Relaxed structures from a DFT study of Cl substituting for Co at the coincidence interface of B20 CoSi(001) with Ta-terminated WC-type TaN(0001)

They can include metastable forms and reference structures, such as a clean host or a free molecule. Learned potentials proposed many of the starting structures, and made any amorphous part.

A periodic cell (ClCo79N63Si80Ta84), relaxed in r2SCAN with the first 74 atoms held:
307
Lattice="8.7644 0 0 -4.3822 17.5288 0 -0.3116 -1.0505 22.454" pbc="T T T"
Co 3.882 3.992 0.503
Co -0.502 4.121 0.508
Co 3.947 8.681 0.545
Co -0.561 8.758 0.528
Si 7.466 1.862 0.631
Si 3.067 6.29 0.577
Si -1.336 6.476 0.585
Si 2.982 1.716 0.663
Si 3.086 10.933 0.671
Si -1.466 11.014 0.71
Co -0.606 13.179 0.732
Co -0.593 17.106 0.742
Co 4.016 17.264 0.721
Co 4.055 13.082 0.756
Si 3.081 15.164 0.82
Si 1.692 13.062 0.906
Si -1.637 15.138 0.925
Si 1.684 17.248 0.906
Si 1.688 8.6 0.998
Si 1.69 4.043 1.128
Si 6.053 4.155 1.085
Co 0.833 6.434 1.306
Co 5.19 6.435 1.349
Si 6.054 8.641 1.275
Co 0.816 10.894 1.315
Co 5.2 1.917 1.366
Co 0.803 1.946 1.489
Co 0.853 15.151 1.524
Si -2.711 17.23 1.525
Co 5.17 10.843 1.577
Si -2.705 12.961 1.594
Co -3.662 15.147 1.78
N -0.018 4.941 19.437
N -0.019 -0.039 19.543
N 2.909 -0.026 19.532
N 5.828 0.007 19.532
N 7.292 2.448 19.5
N 1.429 2.474 19.473
N 4.379 2.505 19.486
N 2.913 4.954 19.464
N 5.825 4.983 19.461
N -1.473 7.415 19.494
N 1.437 7.44 19.463
N 4.38 7.473 19.518
N 0.001 9.927 19.483
N 2.921 9.933 19.542
N -2.922 9.959 19.544
N -1.463 12.439 19.6
N 1.44 12.474 19.552
N 4.381 12.469 19.633
N -2.93 14.991 19.624
N 0.008 15.025 19.561
N 2.909 14.967 19.618
Ta -1.467 4.138 20.834
Ta 2.89 1.722 20.862
Ta 2.886 6.648 20.875
Ta -1.422 9.074 20.869
Ta 4.372 -0.806 21.004
Ta 7.263 -0.847 20.96
Ta 0.023 1.628 21.005
Ta 5.803 1.726 21.044
Ta 1.437 4.118 21.017
Ta 4.364 4.226 20.956
Ta 0.008 6.552 20.969
Ta 5.821 6.644 21.05
Ta 1.441 9.048 21.025
Ta 4.381 9.159 21.033
Ta 0.008 11.543 21.02
Ta 2.894 11.606 20.99
Ta -1.439 14.159 20.99
Ta 1.46 -0.855 21.132
Ta 1.414 14.095 21.057
Ta -2.907 11.592 21.153
Ta 4.412 14.145 21.185
Co -1.4 5.431 2.615
Co 2.997 5.393 2.646
Co 7.344 0.991 2.726
Si 3.89 3.238 2.727
Si -0.531 3.274 2.729
Si -0.492 7.722 2.709
Si 3.859 7.699 2.719
Co 2.949 9.832 2.702
Co -1.385 9.883 2.743
Co 3.026 1.007 2.811
Si -0.467 12.092 2.862
Si 3.824 12.071 2.909
Co 2.942 14.152 2.875
Si -0.483 16.38 2.929
Co -1.383 14.198 2.972
Si 3.797 16.434 2.957
Si 0.852 5.478 3.455
Si 5.242 5.474 3.473
Si 0.842 9.883 3.526
Si 5.251 1.044 3.566
Si 0.834 1.07 3.626
Co 1.742 3.216 3.594
Co 6.114 3.208 3.573
Co 1.728 7.635 3.58
Co 6.121 7.638 3.576
Si 5.23 9.866 3.623
Si 0.853 14.205 3.695
Co -2.649 11.992 3.778
Co 1.711 11.983 3.771
Si -3.556 14.215 3.811
Co 1.72 16.335 3.79
Co -2.653 16.354 3.807
Co 3.946 4.148 4.841
Co -0.465 4.162 4.83
Si 3.057 1.911 4.943
Si -1.333 6.305 4.876
Si 3.044 6.296 4.866
Co -0.471 8.547 4.88
Co 3.915 8.532 4.891
Co 8.282 -0.236 5.029
Si 7.421 1.906 4.952
Si -1.328 10.67 5.044
Si 3.034 10.656 5.033
Co -0.435 17.282 5.003
Co -0.464 12.89 5.07
Co 3.9 12.882 5.073
Si -1.341 15.036 5.134
Si 3.03 15.033 5.13
Si 1.666 4.112 5.682
Si 6.083 4.096 5.694
Co 0.785 6.352 5.735
Co 5.194 6.354 5.738
Si 1.665 8.487 5.742
Co 5.224 1.947 5.808
Co 0.782 1.958 5.807
Si 6.071 8.483 5.77
Co 0.789 10.701 5.907
Co 5.173 10.71 5.918
Si -2.714 12.835 5.939
Si 1.671 12.827 5.926
Si -2.749 17.228 5.864
Si 1.679 17.215 5.888
Co -3.602 15.089 6.001
Co 0.812 15.058 5.965
Co 2.985 1.005 7.024
Co -1.385 5.406 7.001
Co 2.996 5.416 6.974
Co 7.393 1.044 7.121
Si -0.513 3.286 7.14
Si 3.917 3.269 7.055
Si 3.88 7.65 7.114
Co 2.97 9.767 7.144
Si -0.527 7.634 7.175
Co -1.395 9.765 7.166
Si -0.519 16.379 7.204
Si -0.521 11.997 7.318
Si 3.859 12.003 7.338
Co -1.416 14.151 7.264
Co 2.982 14.152 7.258
Si 3.866 16.429 7.359
Si 5.269 5.477 7.828
Co 1.737 3.252 7.868
Si 0.817 5.457 7.854
Co 1.697 7.584 7.942
Si 0.769 1.109 7.995
Si 5.292 1.113 7.972
Co 6.188 3.181 8.03
Co 6.137 7.564 8.027
Si 0.826 9.791 8.029
Si 5.255 9.822 8.027
Si -3.565 14.234 8.138
Si 0.855 14.208 8.114
Co -2.671 16.41 8.112
Co 1.716 11.926 8.155
Co -2.651 11.953 8.189
Co 1.772 16.336 8.155
Si 2.924 1.797 9.072
Co 4.007 4.164 9.098
Co 3.96 -0.199 9.196
Si 3.043 6.274 9.24
Co -0.461 4.218 9.314
Co 3.917 8.514 9.258
Co -0.489 8.489 9.411
Co -0.486 12.93 9.468
Co 3.873 12.94 9.518
Si -1.355 15.119 9.548
Co 8.306 -0.107 9.607
Si 3.025 10.595 9.647
Si -1.348 10.682 9.738
Si 7.411 2.085 9.885
Si 1.911 4.21 9.892
Si -1.331 6.359 9.874
Si 3.017 15.108 9.868
Si 6.121 4.364 9.976
Co 0.945 6.214 10.074
Co 5.051 6.33 10.063
Si 1.781 8.322 10.095
Si 5.993 -0.151 10.196
Si 1.865 -0.047 10.181
Co 0.988 2.162 10.158
Si 5.993 8.419 10.158
Si 1.636 12.795 10.247
Si -2.723 12.965 10.246
Co 0.837 10.513 10.291
Co 5.201 10.648 10.293
Co -3.492 15.246 10.316
Co 0.742 15.169 10.286
Cl 4.329 2.454 10.73
Ta 2.901 6.685 12.144
Ta 7.326 4.096 12.227
Ta 4.362 4.26 12.201
Ta 4.337 9.17 12.248
Ta -1.44 9.264 12.23
Ta -1.465 14.178 12.245
Ta -0.049 1.536 12.285
Ta 2.79 1.582 12.299
Ta 5.856 1.597 12.284
Ta 1.39 4.17 12.291
Ta -0.023 6.696 12.287
Ta 5.883 6.714 12.307
Ta 2.927 11.649 12.259
Ta 0 11.765 12.311
Ta 4.347 14.084 12.326
Ta 2.924 16.564 12.3
Ta -0.045 16.69 12.254
Ta 1.466 9.252 12.399
Ta -2.941 11.675 12.447
Ta 1.473 14.184 12.417
Ta -3.003 16.593 12.447
N 5.815 -0.06 13.742
N 1.415 2.442 13.735
N 4.34 2.473 13.717
N 7.285 2.46 13.734
N -0.034 5.018 13.738
N 2.902 5.002 13.676
N 5.831 4.981 13.687
N -1.463 7.539 13.747
N 1.451 7.502 13.734
N 4.378 7.501 13.725
N -0.038 -0.072 13.835
N 2.877 -0.05 13.784
N -0.019 10.037 13.778
N 2.93 10.004 13.79
N 5.832 9.982 13.774
N -1.467 12.517 13.818
N 1.448 12.483 13.812
N -2.941 14.942 13.814
N -0.022 15.006 13.775
N 2.924 14.965 13.844
N 4.379 12.473 13.853
Ta 1.438 4.142 15.15
Ta 4.362 4.143 15.128
Ta 7.283 4.14 15.146
Ta 2.911 6.653 15.135
Ta -0.029 1.626 15.193
Ta 2.898 1.633 15.175
Ta 5.813 1.63 15.168
Ta -0.012 6.66 15.165
Ta 5.831 6.654 15.163
Ta -1.469 9.162 15.186
Ta 1.453 9.157 15.21
Ta 4.376 9.152 15.195
Ta -0.01 11.665 15.231
Ta 2.913 11.656 15.234
Ta -1.471 14.157 15.235
Ta 2.898 16.649 15.228
Ta -0.023 16.659 15.203
Ta -2.928 11.655 15.265
Ta 4.369 14.145 15.268
Ta 1.447 14.153 15.257
Ta -2.944 16.644 15.257
N 1.437 2.47 16.613
N 4.366 2.473 16.602
N 7.279 2.461 16.612
N -0.014 4.969 16.592
N 2.905 4.972 16.582
N 5.823 4.974 16.589
N -1.475 7.473 16.614
N 1.452 7.474 16.611
N 4.372 7.477 16.613
N -0.008 9.982 16.649
N -0.021 -0.046 16.673
N 2.904 -0.042 16.658
N 5.821 -0.035 16.65
N 2.918 9.98 16.66
N 5.831 9.979 16.664
N -1.471 12.488 16.698
N 1.453 12.483 16.689
N 4.373 12.483 16.714
N -2.935 14.978 16.712
N -0.016 14.991 16.683
N 2.911 14.98 16.705
Ta -1.481 4.131 18.024
Ta 1.445 4.135 18.047
Ta 4.368 4.142 18.037
Ta -0.013 6.628 18.047
Ta 2.911 6.633 18.035
Ta -0.02 1.627 18.08
Ta 2.905 1.635 18.053
Ta 5.825 1.637 18.079
Ta 5.827 6.637 18.065
Ta -1.472 9.131 18.068
Ta 1.456 9.134 18.088
Ta 4.376 9.139 18.102
Ta -0.007 11.64 18.12
Ta 2.916 11.64 18.132
Ta -1.469 14.15 18.148
Ta 1.45 14.151 18.146
Ta -2.937 16.654 18.149
Ta -0.013 16.667 18.11
Ta 2.905 16.655 18.119
Ta -2.93 11.643 18.165
Ta 4.373 14.146 18.188

A periodic cell (ClCo79N63Si80Ta84), relaxed in r2SCAN with the first 74 atoms held:
307
Lattice="8.7644 0 0 -4.3822 17.5288 0 -0.3116 -1.0505 22.454" pbc="T T T"
Co 3.882 3.992 0.503
Co -0.502 4.121 0.508
Co 3.947 8.681 0.545
Co -0.561 8.758 0.528
Si 7.466 1.862 0.631
Si 3.067 6.29 0.577
Si -1.336 6.476 0.585
Si 2.982 1.716 0.663
Si 3.086 10.933 0.671
Si -1.466 11.014 0.71
Co -0.606 13.179 0.732
Co -0.593 17.106 0.742
Co 4.016 17.264 0.721
Co 4.055 13.082 0.756
Si 3.081 15.164 0.82
Si 1.692 13.062 0.906
Si -1.637 15.138 0.925
Si 1.684 17.248 0.906
Si 1.688 8.6 0.998
Si 1.69 4.043 1.128
Si 6.053 4.155 1.085
Co 0.833 6.434 1.306
Co 5.19 6.435 1.349
Si 6.054 8.641 1.275
Co 0.816 10.894 1.315
Co 5.2 1.917 1.366
Co 0.803 1.946 1.489
Co 0.853 15.151 1.524
Si -2.711 17.23 1.525
Co 5.17 10.843 1.577
Si -2.705 12.961 1.594
Co -3.662 15.147 1.78
N -0.018 4.941 19.437
N -0.019 -0.039 19.543
N 2.909 -0.026 19.532
N 5.828 0.007 19.532
N 7.292 2.448 19.5
N 1.429 2.474 19.473
N 4.379 2.505 19.486
N 2.913 4.954 19.464
N 5.825 4.983 19.461
N -1.473 7.415 19.494
N 1.437 7.44 19.463
N 4.38 7.473 19.518
N 0.001 9.927 19.483
N 2.921 9.933 19.542
N -2.922 9.959 19.544
N -1.463 12.439 19.6
N 1.44 12.474 19.552
N 4.381 12.469 19.633
N -2.93 14.991 19.624
N 0.008 15.025 19.561
N 2.909 14.967 19.618
Ta -1.467 4.138 20.834
Ta 2.89 1.722 20.862
Ta 2.886 6.648 20.875
Ta -1.422 9.074 20.869
Ta 4.372 -0.806 21.004
Ta 7.263 -0.847 20.96
Ta 0.023 1.628 21.005
Ta 5.803 1.726 21.044
Ta 1.437 4.118 21.017
Ta 4.364 4.226 20.956
Ta 0.008 6.552 20.969
Ta 5.821 6.644 21.05
Ta 1.441 9.048 21.025
Ta 4.381 9.159 21.033
Ta 0.008 11.543 21.02
Ta 2.894 11.606 20.99
Ta -1.439 14.159 20.99
Ta 1.46 -0.855 21.132
Ta 1.414 14.095 21.057
Ta -2.907 11.592 21.153
Ta 4.412 14.145 21.185
Co -1.415 5.435 2.61
Co 2.977 5.397 2.638
Co 7.328 0.989 2.725
Si 3.871 3.237 2.722
Si -0.546 3.274 2.724
Si -0.508 7.733 2.698
Si 3.838 7.708 2.708
Co 2.927 9.846 2.699
Co -1.405 9.895 2.744
Co 3.011 1.008 2.813
Si -0.484 12.101 2.867
Si 3.806 12.078 2.91
Co 2.924 14.158 2.878
Si -0.499 16.382 2.936
Co -1.402 14.206 2.979
Si 3.782 16.431 2.957
Si 0.831 5.481 3.447
Si 5.219 5.478 3.461
Si 0.82 9.9 3.525
Si 5.23 1.044 3.569
Si 0.814 1.069 3.625
Co 1.719 3.221 3.588
Co 6.095 3.214 3.561
Co 1.7 7.654 3.561
Co 6.097 7.66 3.556
Si 5.199 9.885 3.621
Si 0.831 14.215 3.707
Co -2.675 12.009 3.782
Co 1.686 12 3.777
Si -3.577 14.226 3.819
Co 1.697 16.34 3.791
Co -2.673 16.36 3.817
Co -0.503 4.172 4.823
Co 3.894 4.161 4.825
Si -1.369 6.324 4.841
Si 3.003 6.311 4.844
Si 3.018 1.905 4.946
Si 7.387 1.905 4.94
Co -0.509 8.571 4.865
Co 3.858 8.554 4.87
Co 8.259 -0.234 5.028
Si -1.363 10.693 5.047
Si 2.991 10.674 5.043
Co -0.475 17.291 5.021
Co -0.496 12.909 5.082
Co 3.862 12.9 5.079
Si 2.995 15.042 5.143
Si -1.369 15.052 5.155
Si 1.63 4.118 5.678
Si 6.028 4.103 5.675
Co 0.75 6.375 5.705
Co 5.141 6.384 5.686
Si 1.624 8.507 5.729
Si 6.015 8.526 5.724
Co 5.175 1.944 5.802
Co 0.767 1.965 5.803
Co 0.747 10.716 5.917
Co 5.123 10.737 5.915
Si 1.633 12.841 5.944
Si -2.75 12.855 5.95
Si -2.774 17.242 5.884
Si 1.642 17.223 5.885
Co -3.634 15.104 6.015
Co 0.774 15.082 5.995
Si 3.827 3.28 7.009
Co 2.938 5.448 6.966
Co -1.443 5.463 6.964
Co 2.953 1.034 7.072
Co 7.341 1.054 7.1
Si -0.576 3.273 7.066
Si -0.574 7.675 7.121
Si 3.785 7.667 7.104
Co -1.455 9.794 7.162
Co 2.898 9.774 7.162
Si -0.567 12.011 7.332
Si 3.802 12.013 7.349
Co -1.454 14.174 7.288
Co 2.935 14.171 7.284
Si -0.551 16.412 7.266
Si 3.82 16.447 7.355
Si 0.78 5.444 7.781
Si 5.207 5.537 7.755
Co 6.1 3.205 7.931
Co 1.679 3.323 7.931
Co 5.991 7.673 7.909
Si 5.236 1.117 7.972
Si 0.748 1.163 7.993
Co 1.618 7.539 7.965
Si 0.766 9.776 8.042
Si 5.157 9.852 8.036
Si 0.811 14.226 8.138
Co -2.709 16.432 8.133
Co 1.664 11.916 8.179
Co -2.707 11.968 8.195
Si -3.609 14.255 8.152
Co 1.715 16.383 8.172
Co 4.012 4.231 8.994
Si 3.004 1.853 9.147
Co -0.661 4.241 9.113
Si -1.562 6.363 9.226
Co 3.893 -0.165 9.321
Si 2.939 6.244 9.314
Co 3.811 8.503 9.291
Co -0.581 8.42 9.377
Co 8.216 -0.079 9.516
Co -0.532 12.947 9.483
Co 3.823 12.94 9.525
Si -1.394 15.161 9.594
Si 2.935 10.54 9.717
Si -1.413 10.69 9.722
Si 2.972 15.107 9.847
Si 7.348 2.095 9.94
Si 5.978 4.281 10.024
Co 5.027 6.358 10.033
Co 0.918 2.172 10.091
Co 4.977 2.152 10.108
Si 1.555 8.111 10.131
Si 5.943 8.411 10.14
Si 5.97 -0.071 10.201
Si 1.703 0.001 10.169
Si -2.774 12.982 10.249
Si 2.438 3.786 10.259
Co 0.74 10.483 10.302
Co 5.149 10.645 10.292
Si 1.59 12.786 10.255
Co 0.72 15.184 10.311
Co -3.549 15.28 10.328
Cl 0.166 5.085 10.802
Ta 2.951 6.694 12.129
Ta 2.904 1.569 12.158
Ta 4.401 4.14 12.162
Ta -1.43 9.257 12.209
Ta -1.451 14.173 12.243
Ta -0.024 1.507 12.274
Ta 5.852 1.593 12.322
Ta 7.321 4.066 12.303
Ta 5.878 6.667 12.27
Ta 0.007 6.824 12.291
Ta 4.358 9.178 12.262
Ta 2.94 11.653 12.265
Ta 0.009 11.76 12.317
Ta 4.361 14.084 12.336
Ta 2.939 16.571 12.278
Ta -0.007 16.679 12.283
Ta 1.487 4.096 12.427
Ta 1.513 9.259 12.373
Ta -2.924 11.673 12.446
Ta 1.488 14.177 12.418
Ta -2.959 16.586 12.456
N 1.458 2.407 13.73
N 4.376 2.458 13.686
N 2.949 4.986 13.702
N 5.856 4.955 13.69
N -1.438 7.528 13.732
N 1.475 7.503 13.731
N 4.406 7.475 13.71
N -0.008 -0.088 13.829
N 2.913 -0.052 13.773
N 5.835 -0.078 13.771
N 7.316 2.438 13.765
N -0.016 5.002 13.752
N 0.007 10.032 13.764
N 2.955 10.003 13.795
N 5.849 9.974 13.769
N -1.455 12.51 13.821
N 1.463 12.482 13.817
N -2.925 14.932 13.822
N -0.008 14.994 13.783
N 2.939 14.962 13.841
N 4.392 12.467 13.853
Ta 4.385 4.13 15.128
Ta 2.933 6.643 15.136
Ta -0.005 1.613 15.194
Ta 2.921 1.62 15.157
Ta 5.838 1.618 15.185
Ta 1.462 4.132 15.18
Ta 7.305 4.131 15.161
Ta 5.851 6.641 15.153
Ta 0.005 6.653 15.164
Ta 4.393 9.143 15.193
Ta -1.452 9.155 15.179
Ta 1.469 9.154 15.206
Ta 0.004 11.659 15.23
Ta 2.927 11.652 15.236
Ta -1.458 14.15 15.238
Ta -0.005 16.649 15.21
Ta 2.916 16.641 15.228
Ta -2.915 11.649 15.264
Ta 1.46 14.147 15.259
Ta 4.383 14.139 15.269
Ta -2.923 16.637 15.256
N 1.455 2.457 16.615
N 4.377 2.465 16.603
N 7.297 2.452 16.62
N -0.001 4.967 16.599
N 2.924 4.969 16.589
N 5.835 4.971 16.59
N -1.464 7.469 16.609
N 1.465 7.471 16.609
N 4.386 7.47 16.609
N 0.002 9.976 16.645
N -0.007 -0.052 16.673
N 2.917 -0.045 16.655
N 5.836 -0.044 16.657
N 2.929 9.975 16.658
N 5.842 9.973 16.66
N -1.462 12.482 16.698
N 1.462 12.478 16.69
N 4.383 12.478 16.714
N -2.925 14.973 16.713
N -0.006 14.984 16.688
N 2.922 14.976 16.706
Ta -1.474 4.128 18.028
Ta 4.375 4.139 18.039
Ta -0.006 6.626 18.048
Ta 2.919 6.632 18.036
Ta -0.012 1.622 18.082
Ta 2.913 1.631 18.051
Ta 5.831 1.633 18.082
Ta 1.453 4.132 18.053
Ta 5.834 6.635 18.063
Ta -1.466 9.128 18.065
Ta 1.462 9.132 18.087
Ta 4.382 9.136 18.101
Ta -0.002 11.637 18.12
Ta 2.922 11.637 18.132
Ta -1.463 14.146 18.149
Ta 1.456 14.148 18.147
Ta -2.931 16.651 18.148
Ta -0.007 16.663 18.111
Ta 2.912 16.651 18.12
Ta -2.925 11.64 18.164
Ta 4.379 14.143 18.189

A periodic cell (ClCo79N63Si80Ta84), relaxed in r2SCAN with the first 74 atoms held:
307
Lattice="8.7644 0 0 -4.3822 17.5288 0 -0.3116 -1.0505 22.454" pbc="T T T"
Co 3.882 3.992 0.503
Co -0.502 4.121 0.508
Co 3.947 8.681 0.545
Co -0.561 8.758 0.528
Si 7.466 1.862 0.631
Si 3.067 6.29 0.577
Si -1.336 6.476 0.585
Si 2.982 1.716 0.663
Si 3.086 10.933 0.671
Si -1.466 11.014 0.71
Co -0.606 13.179 0.732
Co -0.593 17.106 0.742
Co 4.016 17.264 0.721
Co 4.055 13.082 0.756
Si 3.081 15.164 0.82
Si 1.692 13.062 0.906
Si -1.637 15.138 0.925
Si 1.684 17.248 0.906
Si 1.688 8.6 0.998
Si 1.69 4.043 1.128
Si 6.053 4.155 1.085
Co 0.833 6.434 1.306
Co 5.19 6.435 1.349
Si 6.054 8.641 1.275
Co 0.816 10.894 1.315
Co 5.2 1.917 1.366
Co 0.803 1.946 1.489
Co 0.853 15.151 1.524
Si -2.711 17.23 1.525
Co 5.17 10.843 1.577
Si -2.705 12.961 1.594
Co -3.662 15.147 1.78
N -0.018 4.941 19.437
N -0.019 -0.039 19.543
N 2.909 -0.026 19.532
N 5.828 0.007 19.532
N 7.292 2.448 19.5
N 1.429 2.474 19.473
N 4.379 2.505 19.486
N 2.913 4.954 19.464
N 5.825 4.983 19.461
N -1.473 7.415 19.494
N 1.437 7.44 19.463
N 4.38 7.473 19.518
N 0.001 9.927 19.483
N 2.921 9.933 19.542
N -2.922 9.959 19.544
N -1.463 12.439 19.6
N 1.44 12.474 19.552
N 4.381 12.469 19.633
N -2.93 14.991 19.624
N 0.008 15.025 19.561
N 2.909 14.967 19.618
Ta -1.467 4.138 20.834
Ta 2.89 1.722 20.862
Ta 2.886 6.648 20.875
Ta -1.422 9.074 20.869
Ta 4.372 -0.806 21.004
Ta 7.263 -0.847 20.96
Ta 0.023 1.628 21.005
Ta 5.803 1.726 21.044
Ta 1.437 4.118 21.017
Ta 4.364 4.226 20.956
Ta 0.008 6.552 20.969
Ta 5.821 6.644 21.05
Ta 1.441 9.048 21.025
Ta 4.381 9.159 21.033
Ta 0.008 11.543 21.02
Ta 2.894 11.606 20.99
Ta -1.439 14.159 20.99
Ta 1.46 -0.855 21.132
Ta 1.414 14.095 21.057
Ta -2.907 11.592 21.153
Ta 4.412 14.145 21.185
Co -1.416 5.44 2.615
Co 2.98 5.405 2.646
Co 7.328 0.997 2.724
Si 3.874 3.244 2.724
Si -0.544 3.281 2.725
Si -0.508 7.725 2.701
Si 3.839 7.705 2.715
Co 2.934 9.841 2.702
Co -1.406 9.895 2.739
Co 3.011 1.015 2.814
Si -0.479 12.108 2.856
Si 3.807 12.078 2.906
Co 2.927 14.162 2.876
Si -0.497 16.393 2.935
Co -1.399 14.214 2.974
Si 3.787 16.441 2.953
Si 0.834 5.487 3.456
Si 5.223 5.485 3.474
Si 0.831 9.899 3.52
Si 0.817 1.081 3.624
Si 5.23 1.059 3.57
Co 1.723 3.226 3.586
Co 6.098 3.223 3.567
Co 1.708 7.648 3.582
Co 6.095 7.645 3.567
Si 5.2 9.884 3.624
Si 0.834 14.228 3.699
Co -2.681 12.017 3.771
Co 1.692 12.005 3.765
Si -3.569 14.235 3.815
Co -2.67 16.375 3.813
Co 1.699 16.36 3.78
Co -0.503 4.178 4.826
Co 3.916 4.168 4.827
Co -0.478 8.563 4.846
Si 7.392 1.923 4.947
Si -1.361 6.327 4.88
Si 3.022 6.324 4.872
Co 3.867 8.554 4.887
Co 3.906 -0.215 5.02
Co 8.264 -0.214 5.02
Si 3.018 1.919 4.958
Si -1.338 10.708 4.981
Si 2.986 10.669 5.053
Co -0.494 12.916 5.064
Co 3.872 12.909 5.063
Si -1.364 15.069 5.144
Si 3.003 15.063 5.117
Si 1.628 4.123 5.668
Si 6.045 4.117 5.697
Co 0.76 6.353 5.721
Si 6.006 8.495 5.726
Co 0.758 1.976 5.802
Co 5.184 1.961 5.803
Co 5.154 6.389 5.758
Si 1.64 8.495 5.776
Si 1.621 -0.259 5.881
Co 0.767 10.724 5.903
Co 5.106 10.745 5.931
Si -2.736 12.854 5.946
Si 1.631 12.868 5.911
Si 1.646 17.25 5.874
Co -3.626 15.131 5.993
Co 0.774 15.121 5.967
Co 2.949 5.413 6.95
Si 3.847 3.281 7.013
Co -1.415 5.439 7.006
Co -1.457 9.762 6.979
Co 2.947 1.064 7.106
Co 7.344 1.066 7.104
Si -0.558 3.299 7.128
Si -0.556 7.68 7.159
Si 3.86 7.716 7.21
Co 2.95 9.8 7.227
Co 2.938 14.207 7.237
Si -0.584 12.009 7.33
Si 3.826 12.067 7.313
Co -1.449 14.207 7.267
Si -0.552 16.45 7.268
Si 3.824 16.471 7.339
Si 5.237 5.485 7.836
Co 1.681 3.256 7.866
Si 0.768 5.452 7.856
Co 1.634 7.556 7.942
Si 5.225 1.131 7.972
Si 0.757 1.16 8.003
Co 6.124 3.209 7.953
Si 0.739 9.743 8.027
Co 6.106 7.571 8.05
Si 5.186 9.772 8.085
Co 1.61 12.007 8.109
Si -3.587 14.301 8.11
Si 0.82 14.288 8.095
Co -2.707 16.466 8.132
Co -2.679 11.995 8.207
Co 1.714 16.418 8.157
Co 3.944 4.15 9.04
Si 2.966 6.198 9.192
Co 3.872 -0.112 9.328
Si 2.993 1.998 9.285
Co -0.546 4.172 9.306
Co -1.334 9.399 9.27
Co 8.216 -0.057 9.509
Si 3.028 10.833 9.466
Co -0.528 13.103 9.482
Co 3.827 13.06 9.46
Si -1.397 15.246 9.62
Si -1.419 6.243 9.822
Si 2.965 15.184 9.829
Si 7.361 2.084 9.928
Si 1.928 4.163 9.916
Si 5.983 4.183 10.009
Si 0.314 8.263 10.049
Co 5.016 2.125 10.119
Co 0.886 2.217 10.136
Co 0.872 6.121 10.091
Co 5.011 6.217 10.068
Si 5.967 -0.054 10.199
Si 1.7 0.055 10.171
Si 5.78 8.345 10.212
Co 0.762 10.587 10.208
Co 5.144 10.65 10.24
Si 1.613 12.871 10.218
Si -1.429 11.247 10.316
Si -2.87 13.123 10.252
Co 0.735 15.22 10.319
Co -3.57 15.332 10.325
Cl 2.986 8.394 10.658
Ta 4.335 4.148 12.124
Ta 2.903 1.583 12.156
Ta 7.335 4.045 12.239
Ta 2.924 6.588 12.21
Ta -1.434 9.241 12.2
Ta 2.951 11.659 12.21
Ta -1.431 14.178 12.242
Ta -0.016 1.514 12.28
Ta 5.854 1.591 12.328
Ta 1.412 4.123 12.308
Ta -0.032 6.624 12.291
Ta 5.886 6.642 12.289
Ta 1.501 9.192 12.333
Ta 4.36 14.097 12.349
Ta 2.937 16.577 12.277
Ta -0.002 16.682 12.292
Ta 4.394 9.176 12.373
Ta 0.074 11.749 12.371
Ta 1.497 14.185 12.427
Ta -2.92 11.69 12.462
Ta -2.955 16.595 12.452
N 1.449 2.413 13.71
N 4.371 2.449 13.674
N 2.914 4.945 13.702
N 5.839 4.942 13.679
N -0.022 4.978 13.748
N -1.457 7.525 13.729
N 1.451 7.475 13.731
N 4.393 7.465 13.747
N -0.004 -0.094 13.83
N 2.915 -0.055 13.774
N 5.836 -0.08 13.775
N 7.313 2.442 13.758
N 0.011 10.015 13.76
N 2.936 9.998 13.786
N 5.868 9.986 13.798
N -1.442 12.505 13.818
N 1.487 12.483 13.835
N -2.917 14.933 13.82
N -0.003 14.993 13.788
N 2.941 14.964 13.846
N 4.387 12.468 13.855
Ta 2.916 1.619 15.148
Ta 4.376 4.121 15.116
Ta 7.295 4.122 15.149
Ta 2.92 6.628 15.144
Ta -0.007 1.611 15.19
Ta 5.835 1.616 15.182
Ta 1.451 4.117 15.152
Ta -0.006 6.643 15.165
Ta 5.842 6.633 15.161
Ta -1.452 9.149 15.183
Ta 1.464 9.142 15.193
Ta 4.39 9.137 15.213
Ta 2.929 11.645 15.234
Ta 0.009 11.654 15.24
Ta -1.454 14.148 15.24
Ta -0.004 16.649 15.213
Ta 2.918 16.642 15.23
Ta -2.911 11.649 15.271
Ta 1.465 14.146 15.266
Ta 4.387 14.137 15.272
Ta -2.921 16.636 15.256
N 7.294 2.45 16.617
N 1.452 2.455 16.609
N 4.373 2.462 16.599
N -0.005 4.957 16.595
N 2.915 4.957 16.584
N 5.83 4.961 16.588
N -1.468 7.464 16.612
N 1.458 7.465 16.607
N 4.38 7.463 16.618
N 0.005 9.969 16.647
N -0.007 -0.054 16.674
N 2.916 -0.046 16.655
N 5.836 -0.045 16.658
N 2.924 9.972 16.658
N 5.843 9.971 16.668
N -1.459 12.48 16.702
N 1.466 12.475 16.693
N 4.384 12.475 16.716
N -2.923 14.972 16.714
N -0.005 14.983 16.69
N 2.925 14.975 16.709
Ta 2.911 1.631 18.048
Ta -1.476 4.126 18.025
Ta 1.45 4.129 18.047
Ta 4.372 4.136 18.035
Ta -0.009 6.622 18.046
Ta 2.915 6.627 18.037
Ta -0.013 1.621 18.079
Ta 5.83 1.633 18.08
Ta 5.832 6.631 18.065
Ta -1.466 9.125 18.067
Ta 1.461 9.128 18.085
Ta 4.381 9.134 18.105
Ta -0.001 11.635 18.122
Ta 2.922 11.636 18.133
Ta 1.457 14.147 18.149
Ta -2.931 16.651 18.148
Ta -0.007 16.663 18.112
Ta 2.912 16.651 18.121
Ta -2.924 11.639 18.167
Ta -1.462 14.145 18.151
Ta 4.38 14.142 18.19
